Relaxed point defects in Sc2Rh6P (Fm-3m)

Each is one defect in a periodic cell, named by the atoms that it adds and removes. Nearby atoms may have rearranged, and its site needn't be the most stable one. Unless it was free, the lattice is the bulk crystal's, which may come from another functional.

One interstitial H atom (HP4Rh24Sc8, net moment 2.4 μB), relaxed in r2SCAN with the lattice free:
37
Lattice="8.1773 0.0133 0 -0.0133 -8.1773 0 8.1639 -8.1639 -8.2137" pbc="T T T"
Rh 10.35 -16.306 -8.197
Rh 12.263 -14.417 -8.197
Rh 8.16 -14.152 -8.197
Rh 10.074 -12.265 -8.197
P 12.258 -12.235 -8.197
Rh 14.439 -12.241 -8.197
Rh 8.149 -10.341 -8.197
Rh 12.286 -10.051 -8.197
P 8.179 -8.156 -8.197
Rh 14.175 -8.138 -8.197
Rh 8.165 -12.249 -6.277
Sc 10.214 -10.2 -6.257
Rh 12.272 -8.142 -6.277
Sc 6.129 -10.202 -6.142
Sc 6.138 -6.113 -6.141
Sc 10.226 -6.108 -6.142
Rh 12.244 -12.223 -6.013
Rh 8.191 -8.171 -6.013
Rh 5.946 -12.205 -4.091
Rh 10.304 -12.208 -4.091
Rh 12.211 -10.283 -4.091
Rh 8.206 -10.111 -4.091
H 10.277 -10.137 -4.091
Rh 6.314 -8.187 -4.091
Rh 10.132 -8.204 -4.091
P 4.153 -8.098 -4.091
Rh 8.222 -6.291 -4.091
Rh 4.064 -5.936 -4.091
P 8.123 -4.128 -4.091
Rh 8.191 -8.171 -2.168
Rh 4.08 -4.059 -2.168
Sc 2.049 -6.121 -2.039
Sc 6.138 -6.113 -2.04
Sc 6.143 -2.024 -2.039
Rh 4.095 -8.156 -1.904
Rh 8.179 -4.072 -1.904
Sc 2.05 -2.037 -1.924

One interstitial O atom (OP8Rh48Sc16, net moment 3.4 μB), relaxed in r2SCAN with the lattice free:
73
Lattice="-8.1684 -0.0523 8.2099 0 8.1576 8.1576 -16.3367 -16.3152 -16.3152" pbc="T T T"
Rh -16.334 -12.392 -9.998
Rh -12.257 -10.078 -8.164
P -20.417 -12.265 -8.136
Rh -18.239 -12.308 -8.093
Rh -16.334 -10.403 -8.009
Rh -12.263 -8.161 -6.255
Sc -22.47 -14.327 -6.074
Sc -18.393 -10.235 -6.086
Rh -16.334 -8.171 -5.98
Rh -20.432 -12.283 -5.946
Rh -16.334 -10.073 -4.061
Rh -18.24 -8.175 -4.069
Rh -14.429 -8.175 -4.069
P -12.249 -8.178 -4.066
Rh -16.334 -6.263 -4.072
Rh -12.263 -5.989 -4.083
Rh -22.331 -12.285 -4.032
Rh -20.425 -10.365 -4.037
Rh -16.334 -8.183 -2.171
Rh -12.257 -4.079 -2.165
Sc -22.419 -10.248 -1.996
Sc -18.389 -10.248 -1.996
Sc -18.393 -6.158 -2.009
Sc -14.276 -6.158 -2.009
Sc -10.224 -6.128 -2.035
Rh -20.425 -8.207 -1.878
Rh -8.166 -4.103 -1.873
Rh -22.331 -8.211 0.041
Rh -18.521 -8.214 0.038
Rh -20.432 -6.297 0.039
P -12.252 -4.108 0.022
Rh -10.071 -4.111 0.025
Rh -8.166 -2.213 0.017
Rh -4.075 -1.921 -0.007
Rh -16.334 -6.071 0.051
Rh -14.43 -4.15 0.065
Rh -4.069 -0.003 1.903
Rh -16.334 -4.137 1.985
Sc -10.224 -2.051 2.042
Sc -6.108 -2.051 2.042
Sc -18.379 -6.169 2.083
Sc -14.29 -6.169 2.083
Sc -14.276 -2.077 2.072
Rh -8.166 0.008 2.129
Rh -12.237 -4.125 2.211
Rh -8.166 -1.883 3.965
Rh -10.071 0.022 4.049
Rh -6.262 0.022 4.049
Rh -18.521 -4.124 4.128
Rh -14.148 -4.124 4.128
Rh -12.244 -2.208 4.121
P -4.084 -0.02 4.092
Rh -8.166 1.943 4.063
Rh -4.069 2.169 4.075
P -16.334 -4.088 4.164
Rh -8.166 0.107 5.954
Rh -4.075 4.078 5.992
Sc -6.108 2.029 6.123
Sc -14.28 -2.09 6.162
Sc -10.25 -2.09 6.162
Rh -12.244 -0.049 6.279
P -16.334 -0.093 8.16
Rh -14.148 -0.056 8.196
Rh -10.338 -0.053 8.199
Rh -12.237 1.861 8.197
Rh -8.166 2.135 8.186
Rh -6.261 4.046 8.183
Rh -8.166 4.043 10.094
Sc -10.199 1.989 10.241
Rh -10.338 4.031 12.283
P -8.166 4.04 12.292
O -8.166 6.067 14.32
P -8.166 8.095 16.347

One interstitial C atom (CP8Rh48Sc16, net moment 4.5 μB), relaxed in r2SCAN with the lattice free:
73
Lattice="-8.2181 0.021 8.1914 0 -8.1704 8.1704 16.4363 16.3407 -16.3407" pbc="T T T"
Rh 12.324 14.07 -12.2
Rh 12.324 12.21 -10.292
Rh 12.324 10.122 -8.204
Rh 8.243 10.363 -8.121
Rh 10.143 12.269 -8.145
Rh 8.214 14.182 -8.133
Rh 12.324 8.213 -6.344
Rh 8.214 12.281 -6.231
Sc 6.18 10.207 -6.112
Sc 10.25 10.221 -6.117
Sc 6.172 14.309 -6.104
Rh 8.215 8.146 -5.998
P 12.324 8.034 -4.21
Rh 8.215 6.245 -4.097
Rh 6.287 8.159 -4.084
Rh 10.13 8.153 -4.09
Rh 8.187 10.064 -4.109
Rh 4.106 5.932 -4.013
Rh 4.106 10.306 -4.026
Rh 6.032 12.235 -4.03
P 8.221 12.25 -4.044
Rh 8.187 8.134 -2.179
Rh 4.106 4.02 -2.075
Sc 6.18 6.131 -2.036
Sc 10.25 6.126 -2.022
Sc 2.058 10.224 -2.019
Sc 6.154 10.224 -2.019
Rh 8.243 4.123 -1.88
Rh 4.106 8.217 -1.937
Rh 4.106 1.997 -0.053
Rh -0.031 2.193 0.05
Rh 1.912 4.104 0.032
Rh 6.299 4.104 0.032
Rh -0.003 6.012 0.038
Rh 4.106 6.358 -0.029
Rh 2.179 8.213 -0.008
Rh 6.032 8.213 -0.008
P 8.221 8.199 0.007
P 4.106 4.224 0.151
Rh 4.106 0.06 1.859
Rh -0.003 4.111 1.939
Sc 2.032 2.036 2.059
Sc -2.038 2.05 2.053
Sc 2.04 6.139 2.066
Rh -0.004 -0.024 2.172
Rh 4.106 4.044 2.285
P 4.106 -0.066 4.032
Rh -0.004 -1.925 4.074
Rh -1.919 -0.018 4.08
Rh 1.925 -0.012 4.086
Rh 0.024 1.894 4.062
Rh -2.186 4.085 4.12
P -0.01 4.079 4.126
Rh 2.179 4.065 4.14
Rh -4.112 2.089 4.165
Rh 0.024 -0.036 5.992
Sc -2.038 -2.045 6.148
Sc 2.032 -2.039 6.134
Rh -4.112 0.067 6.187
C -4.112 2.054 6.151
Sc -1.78 2.054 6.151
Rh -0.031 -4.048 6.29
Rh -4.112 -1.845 8.124
Rh -1.932 -4.072 8.196
Rh -6.039 0.023 8.183
Rh -2.186 0.023 8.183
P -0.01 0.028 8.177
P -4.112 -4.018 8.25
Sc -6.143 -2.031 10.237
Sc -2.081 -2.031 10.237
Rh -4.112 -4.144 10.423
Rh -6.039 -4.085 12.291
Sc -6.445 -6.116 14.322

One interstitial N atom (NP8Rh48Sc16, net moment 4 μB), relaxed in r2SCAN with the lattice free:
73
Lattice="-8.1966 -0.0055 8.1953 0 8.1898 8.1898 -16.3932 -16.3796 -16.3796" pbc="T T T"
Sc -18.459 -14.336 -10.234
Rh -16.391 -12.31 -10.175
Rh -18.303 -12.287 -8.194
Rh -16.391 -10.307 -8.172
Rh -12.287 -10.089 -8.178
Rh -12.296 -8.174 -6.277
Sc -22.531 -14.336 -6.145
Sc -18.459 -10.247 -6.146
Rh -20.492 -12.303 -6.02
Rh -16.391 -8.239 -5.936
Rh -22.404 -12.308 -4.117
Rh -20.484 -10.388 -4.119
Rh -16.391 -10.139 -4.063
P -20.5 -8.204 -4.088
Rh -18.313 -8.217 -4.075
Rh -14.469 -8.217 -4.075
Rh -16.391 -6.355 -4.052
Rh -12.296 -6.015 -4.118
Rh -16.391 -8.229 -2.153
Rh -12.287 -4.114 -2.203
Sc -22.438 -10.241 -2.051
Sc -18.447 -10.241 -2.051
Sc -10.262 -6.141 -2.062
Sc -14.323 -6.146 -2.044
Rh -8.194 -4.058 -1.954
Rh -20.484 -8.173 -1.904
Rh -22.404 -8.175 0.016
Rh -18.576 -8.187 0.003
P -16.391 -8.154 0.037
Rh -20.492 -6.272 0.012
Rh -16.391 -5.982 -0.044
Rh -14.479 -4.097 -0.005
P -12.303 -4.084 -0.018
Rh -10.117 -4.07 -0.032
Rh -8.194 -2.148 -0.044
Rh -4.102 -1.899 0.012
Rh -16.391 -4.058 1.88
Rh -4.093 0.016 1.913
Sc -18.427 -6.146 2.044
Sc -14.355 -6.146 2.044
Sc -14.323 -2.058 2.044
Sc -10.262 -2.04 2.039
Sc -6.127 -2.04 2.039
Rh -12.29 -4.114 2.17
Rh -8.194 -0.039 2.203
Rh -18.576 -4.105 4.085
P -16.391 -4.139 4.052
Rh -14.206 -4.105 4.085
Rh -12.298 -2.198 4.071
Rh -8.194 -1.98 4.065
P -12.282 -0.014 4.102
Rh -10.106 0 4.088
Rh -6.282 0 4.088
Rh -8.194 1.885 4.127
Rh -4.093 2.175 4.072
Rh -4.102 4.076 5.987
Sc -14.335 -2.051 6.139
Sc -10.344 -2.051 6.139
Rh -8.194 0.022 6.068
Sc -6.127 2.048 6.128
Rh -12.298 0.017 6.286
Rh -8.194 2.258 8.136
Rh -14.206 0.003 8.193
Rh -10.378 0.015 8.206
Rh -12.29 1.918 8.201
Rh -6.272 4.12 8.158
P -4.085 4.106 8.172
P -8.194 0.115 8.306
Rh -8.194 4.142 10.02
Sc -10.251 2.043 10.234
P -8.194 3.972 12.162
Rh -10.378 4.072 12.263
N -8.194 6.138 14.329

One interstitial Cl atom (ClP8Rh48Sc16, net moment 3.6 μB), relaxed in r2SCAN with the lattice free:
73
Lattice="-8.1882 -0.0523 8.2428 0 8.1906 8.1905 -16.3764 -16.3811 -16.3811" pbc="T T T"
Rh -14.205 -12.299 -12.28
Cl -20.463 -14.369 -10.209
Sc -14.347 -10.277 -10.216
Rh -16.342 -12.289 -10.093
Rh -18.285 -12.325 -8.165
Rh -16.389 -10.399 -8.158
P -16.333 -8.207 -8.181
P -20.463 -12.262 -8.102
Rh -12.274 -10.184 -8.126
Rh -14.156 -8.247 -8.141
Rh -10.393 -8.247 -8.141
Rh -12.274 -8.262 -6.204
Sc -18.426 -10.274 -6.114
Sc -14.347 -6.173 -6.111
Sc -10.202 -6.173 -6.111
Rh -16.389 -8.23 -5.99
Rh -20.463 -12.357 -5.917
Rh -16.389 -10.15 -4.07
P -20.463 -8.286 -4.126
Rh -18.285 -8.223 -4.063
Rh -14.459 -8.235 -4.075
Rh -16.342 -6.295 -4.099
Rh -12.274 -6.012 -4.072
Rh -10.344 -4.108 -4.09
Rh -20.463 -10.471 -4.031
P -12.274 -8.184 -4.024
Rh -12.274 -4.125 -2.186
Rh -16.342 -8.26 -2.135
Sc -18.043 -6.179 -2.019
Sc -14.325 -6.179 -2.019
Sc -10.202 -2.086 -2.025
Rh -20.463 -8.501 -1.867
Rh -8.207 -4.098 -1.903
P -12.274 -4.173 -0.013
Rh -14.459 -4.122 0.038
Rh -10.089 -4.122 0.038
Rh -8.159 -2.208 0.033
Rh -4.086 -1.886 -0.006
P -8.215 -0.017 0.01
Rh -6.017 -0.007 0
Rh -2.156 -0.007 0
Rh -16.342 -6.063 0.062
Rh -20.463 -6.33 0.303
Rh -4.086 -0.001 1.879
Rh -16.389 -4.127 1.952
Sc -14.347 -6.185 2.074
Sc -14.332 -2.084 2.077
Sc -10.217 -2.084 2.077
Rh -12.274 -4.096 2.166
Rh -8.159 -0.04 2.201
Rh -4.086 2.163 3.85
P -16.333 -4.15 4.143
Rh -14.156 -4.111 4.103
Rh -12.274 -2.173 4.089
Rh -8.159 -1.959 4.12
Rh -10.089 -0.045 4.115
Rh -6.264 -0.033 4.127
Rh -8.207 1.896 4.091
Rh -4.086 4.333 6.02
Rh -8.207 -0.069 6.056
Sc -14.347 -2.081 6.178
Sc -10.202 -2.081 6.178
Sc -10.224 2.012 6.172
Sc -6.506 2.012 6.172
Rh -12.274 -0.042 6.339
Rh -12.274 1.845 8.225
Rh -6.264 4.056 8.216
Rh -8.207 2.128 8.252
Rh -8.159 4.063 10.143
Sc -10.202 2.005 10.264
Sc -6.123 6.107 10.267
P -8.215 4.04 12.334
Rh -10.393 4.08 12.294

One interstitial B atom (BP8Rh48Sc16, net moment 4.8 μB), relaxed in r2SCAN with the lattice free:
73
Lattice="-8.2265 0.0264 8.1904 0 -8.164 8.164 16.4529 16.328 -16.328" pbc="T T T"
Rh 12.336 14.076 -12.206
Rh 12.336 12.212 -10.296
Rh 12.336 10.101 -8.185
Rh 8.261 10.354 -8.109
Rh 10.155 12.265 -8.132
Rh 8.222 14.173 -8.124
Rh 12.336 8.192 -6.322
Rh 8.222 12.274 -6.224
Sc 6.181 10.203 -6.105
Sc 10.265 10.214 -6.109
Sc 6.177 14.304 -6.094
Rh 8.224 8.143 -5.99
P 12.336 8.056 -4.178
Rh 8.224 6.244 -4.09
Rh 6.291 8.152 -4.082
Rh 10.139 8.156 -4.078
Rh 8.185 10.063 -4.106
Rh 4.11 5.941 -4.032
Rh 4.11 10.316 -4.029
Rh 6.04 12.239 -4.03
Rh 8.185 8.128 -2.171
Rh 4.11 4.049 -2.088
Sc 6.181 6.129 -2.03
Sc 10.265 6.124 -2.02
Sc 2.066 10.222 -2.012
Sc 6.154 10.222 -2.012
Rh 8.261 4.125 -1.879
Rh 4.11 8.205 -1.918
Rh 4.11 1.982 -0.02
Rh 1.912 4.097 0.027
Rh 6.308 4.097 0.027
Rh -0.003 6.009 0.04
Rh 4.11 6.341 -0.009
Rh 2.18 8.204 0.006
Rh 6.04 8.204 0.006
Rh -0.041 2.19 0.055
P 4.11 4.197 0.127
Rh 4.11 0.038 1.871
Rh -0.003 4.11 1.94
Sc -2.045 2.05 2.055
Sc 2.038 2.039 2.059
Sc 2.043 6.14 2.07
Rh -0.004 -0.021 2.174
Rh 4.11 4.061 2.271
P 4.11 -0.045 4.049
Rh -0.004 -1.92 4.074
Rh -1.919 -0.008 4.086
Rh 1.929 -0.012 4.082
Rh 0.034 1.899 4.058
Rh -4.117 2.107 4.134
Rh -2.192 4.087 4.122
P -0.013 4.084 4.125
Rh 2.18 4.075 4.134
Rh 0.034 -0.036 5.993
Sc -2.045 -2.04 6.144
Sc 2.038 -2.035 6.134
Rh -4.117 0.04 6.201
B -4.117 2.058 6.152
Sc -1.725 2.058 6.152
Rh -0.041 -4.039 6.285
Rh -4.117 -1.852 8.146
Rh -1.935 -4.063 8.196
P -4.117 -4.03 8.229
Rh -6.041 0.028 8.182
Rh -2.192 0.028 8.182
P -0.013 0.031 8.179
Sc -6.157 -2.024 10.234
Sc -2.076 -2.024 10.234
Rh -4.117 -4.113 10.406
P -8.22 -4.08 12.289
Rh -6.041 -4.077 12.286
Sc -6.508 -6.106 14.316
P -8.22 -8.133 16.343

One interstitial Co atom (CoP8Rh48Sc16, net moment 5.5 μB), relaxed in r2SCAN with the lattice free:
73
Lattice="-8.213 0.0635 8.2168 0 -8.1533 8.1532 16.4259 16.3065 -16.3066" pbc="T T T"
P 12.316 16.268 -12.135
Rh 12.316 11.974 -10.36
Co 12.316 14.29 -10.157
P 12.316 12.313 -8.18
Rh 10.396 8.167 -8.127
Rh 14.237 8.167 -8.127
Rh 12.316 10.094 -8.113
Rh 8.223 10.338 -8.121
Rh 10.126 12.26 -8.127
Rh 12.316 8.182 -6.2
Rh 8.223 12.254 -6.205
Sc 6.19 6.113 -6.093
Sc 6.183 10.214 -6.081
Sc 10.275 10.214 -6.081
Sc 6.19 14.314 -6.068
Rh 8.223 8.173 -5.956
Rh 12.316 5.934 -4.321
Rh 8.162 6.252 -4.068
Rh 6.283 8.191 -4.058
P 4.103 8.111 -3.978
Rh 10.126 8.167 -4.034
Rh 8.223 10.089 -4.04
Rh 6.008 12.246 -4.048
P 8.193 12.276 -4.018
Rh 4.103 4.037 -2.203
Rh 8.162 8.201 -2.119
Sc 6.19 2.048 -2.028
Sc 2.079 6.137 -2.004
Sc 6.127 6.137 -2.004
Sc 9.896 6.137 -2.004
Sc 6.19 10.226 -1.98
Rh 8.162 4.073 -1.889
Rh 4.103 8.237 -1.805
P 0.013 -0.002 0.01
Rh 2.198 0.028 0.04
Rh 6.008 0.028 0.04
P 8.193 -0.002 0.01
P 4.103 4.163 -0.03
Rh 4.103 1.967 0.089
Rh 1.924 4.083 0.05
Rh 6.283 4.083 0.05
Rh 0.044 6.022 0.06
Rh 8.162 6.022 0.06
Rh 4.103 6.336 0.096
Rh -0.016 4.101 1.948
Rh 4.103 0.076 1.979
Sc 2.016 -2.04 2.06
Sc 2.024 2.06 2.073
Sc 2.016 6.161 2.085
Rh -0.016 0.02 2.197
Rh 4.103 4.044 2.166
Rh 4.103 -2.215 4.049
Rh 0.044 -1.901 4.085
Rh -1.92 0.014 4.119
Rh 1.924 0.038 4.095
Rh -0.016 1.936 4.113
Rh 4.103 2.154 4.057
Rh -2.189 4.107 4.12
P 0.013 4.123 4.135
Rh 2.198 4.093 4.105
Rh 0.044 0.048 6.034
Sc 2.016 -6.105 6.126
Sc -1.69 -2.016 6.149
Sc 2.016 2.073 6.173
Rh 0.044 -4.081 6.264
Rh -4.11 0.3 6.352
Rh -0.016 -5.968 8.185
Rh -1.92 -4.047 8.18
Rh -4.11 -1.813 8.466
Sc -2.069 -6.093 10.226
Rh -4.11 -4.061 10.345
Rh -4.11 -5.974 12.258
Rh -6.03 -4.046 12.273

One interstitial F atom (FP8Rh48Sc16, net moment 3.2 μB), relaxed in r2SCAN with the lattice free:
73
Lattice="-8.1336 -0.0738 8.2381 0 8.1642 8.1642 -16.2672 -16.3284 -16.3284" pbc="T T T"
Rh -16.265 -12.543 -10.008
Rh -12.206 -10.1 -8.18
P -20.297 -12.295 -8.123
Rh -18.117 -12.333 -8.084
Rh -16.265 -10.41 -7.875
Rh -12.206 -8.176 -6.257
Sc -22.371 -14.36 -6.058
Sc -18.32 -10.248 -6.068
Rh -16.265 -8.158 -5.999
Rh -20.34 -12.306 -5.932
Rh -16.265 -10.061 -4.077
Rh -18.176 -8.178 -4.075
Rh -14.354 -8.178 -4.075
P -12.163 -8.186 -4.067
Rh -16.265 -6.254 -4.095
Rh -12.206 -5.996 -4.078
Rh -22.23 -12.31 -4.009
Rh -20.34 -10.381 -4.009
Rh -16.265 -8.176 -2.192
Rh -12.206 -4.073 -2.153
Sc -22.276 -10.278 -1.976
Sc -18.303 -10.278 -1.976
Sc -18.32 -6.186 -2.005
Sc -14.21 -6.186 -2.005
Sc -10.186 -6.132 -2.021
Rh -20.34 -8.244 -1.873
Rh -8.131 -4.141 -1.834
P -12.233 -4.131 0.041
Rh -10.043 -4.139 0.05
Rh -4.056 -1.936 -0.016
Rh -22.23 -8.245 0.057
Rh -18.445 -8.242 0.06
Rh -20.34 -6.321 0.052
Rh -16.265 -6.14 0.11
Rh -14.413 -4.169 0.08
Rh -8.131 -2.256 0.051
Rh -4.056 -0.011 1.907
Sc -10.186 -2.069 2.042
Sc -6.076 -2.069 2.042
Sc -18.306 -6.195 2.106
Sc -14.223 -6.195 2.106
Rh -16.265 -4.199 2.051
Sc -14.21 -2.084 2.096
Rh -8.131 0.046 2.088
Rh -12.19 -4.141 2.232
Rh -8.131 -1.907 3.849
Rh -8.131 1.987 4.029
Rh -9.983 0.016 4.059
Rh -6.279 0.016 4.059
P -4.1 -0.022 4.097
Rh -4.056 2.168 4.086
Rh -18.445 -4.149 4.153
P -16.265 -4.06 4.242
Rh -14.085 -4.149 4.153
Rh -12.19 -2.217 4.155
Rh -8.131 0.226 5.982
Rh -4.056 4.091 6.011
Sc -6.076 2.033 6.144
Sc -14.227 -2.113 6.188
Sc -10.254 -2.113 6.188
Rh -12.19 -0.08 6.292
P -16.265 -0.167 8.135
Rh -14.085 -0.078 8.224
Rh -10.299 -0.081 8.221
Rh -12.19 1.843 8.216
Rh -8.131 2.102 8.234
Rh -6.22 4.025 8.214
Rh -8.131 4.005 10.138
Sc -10.159 1.969 10.27
Rh -10.299 4.018 12.32
P -8.131 4.052 12.354
F -8.131 6.051 14.353
P -8.131 8.05 16.352

One interstitial He atom (HeP8Rh48Sc16, net moment 3 μB), relaxed in r2SCAN with the lattice free:
73
Lattice="0 -8.1349 -8.1349 8.1349 0 8.1349 -16.3992 16.1404 16.3992" pbc="T T T"
Rh -2.223 -4.119 -3.993
Sc 2.04 -6.095 -2.04
Rh -0.074 -4.119 -1.844
Sc -2.41 -2.41 -1.657
Rh 1.876 -4.076 0.009
P 4.063 -4.072 0.005
Rh -0.074 -2.223 0.051
Rh -2.223 -0.074 0.051
Rh -4.227 -1.959 0.159
Sc 6.108 -6.095 2.028
Sc 2.04 -2.027 2.028
Rh -4.11 -0.001 1.971
Rh 0.024 0.024 2.093
Sc -10.232 1.95 2.117
Rh 4.059 -4.076 2.191
Rh 0.03 -1.852 4.037
Rh -1.852 0.03 4.037
Rh 1.975 0.024 4.043
Rh 0.024 1.975 4.043
Rh 4.016 -2.223 4.141
Rh -8.133 1.932 4.065
Rh -4.11 2.096 4.068
P -4.011 -0.097 4.165
Rh -10.406 3.96 4.176
He 6.755 -1.38 5.448
Rh 0.03 0.03 5.919
Rh -4.227 3.908 6.027
Sc -2.078 1.969 6.145
Sc -6.184 1.95 6.164
Rh 4.016 -0.074 6.291
Rh -8.243 3.96 6.339
P -0.097 -0.097 8.078
Rh 4.059 1.876 8.143
Rh 2.096 -0.001 8.177
Rh -0.001 2.096 8.177
Rh -6.343 3.967 8.235
P -4.155 3.98 8.222
Rh -8.243 5.864 8.242
Rh -12.31 6.123 8.242
Rh -10.406 8.026 8.242
Rh -1.959 3.908 8.294
Rh -0.001 4.025 10.106
Sc 2.017 2.017 10.185
Sc -2.078 6.057 10.234
Rh -12.315 8.027 10.173
Sc -10.28 5.989 10.283
Sc -6.184 6.038 10.252
Rh -8.133 8.137 10.271
Sc -14.353 10.052 10.286
Rh -4.168 3.967 10.41
Rh -8.064 6.239 12.131
Rh -10.03 8.206 12.131
Rh 2.096 4.025 12.203
Rh -6.203 8.137 12.2
P -0.097 4.124 12.3
Rh -4.175 5.864 12.311
Rh -12.315 10.164 12.31
Rh -8.064 8.206 14.098
Rh -12.31 12.095 14.214
Sc -6.216 5.989 14.348
Sc -2.104 6.031 14.306
Sc 1.969 6.057 14.28
Sc -10.28 10.054 14.348
Rh -4.175 8.026 14.474
Rh -6.106 8.027 16.383
Rh -4.168 9.927 16.37
Rh -8.243 10.164 16.383
Rh -10.147 12.095 16.377
Rh -8.243 12.089 18.308
Rh -6.106 12.089 20.445
P -8.311 12.211 20.514
P -12.194 16.093 20.514
P -8.311 16.093 24.396
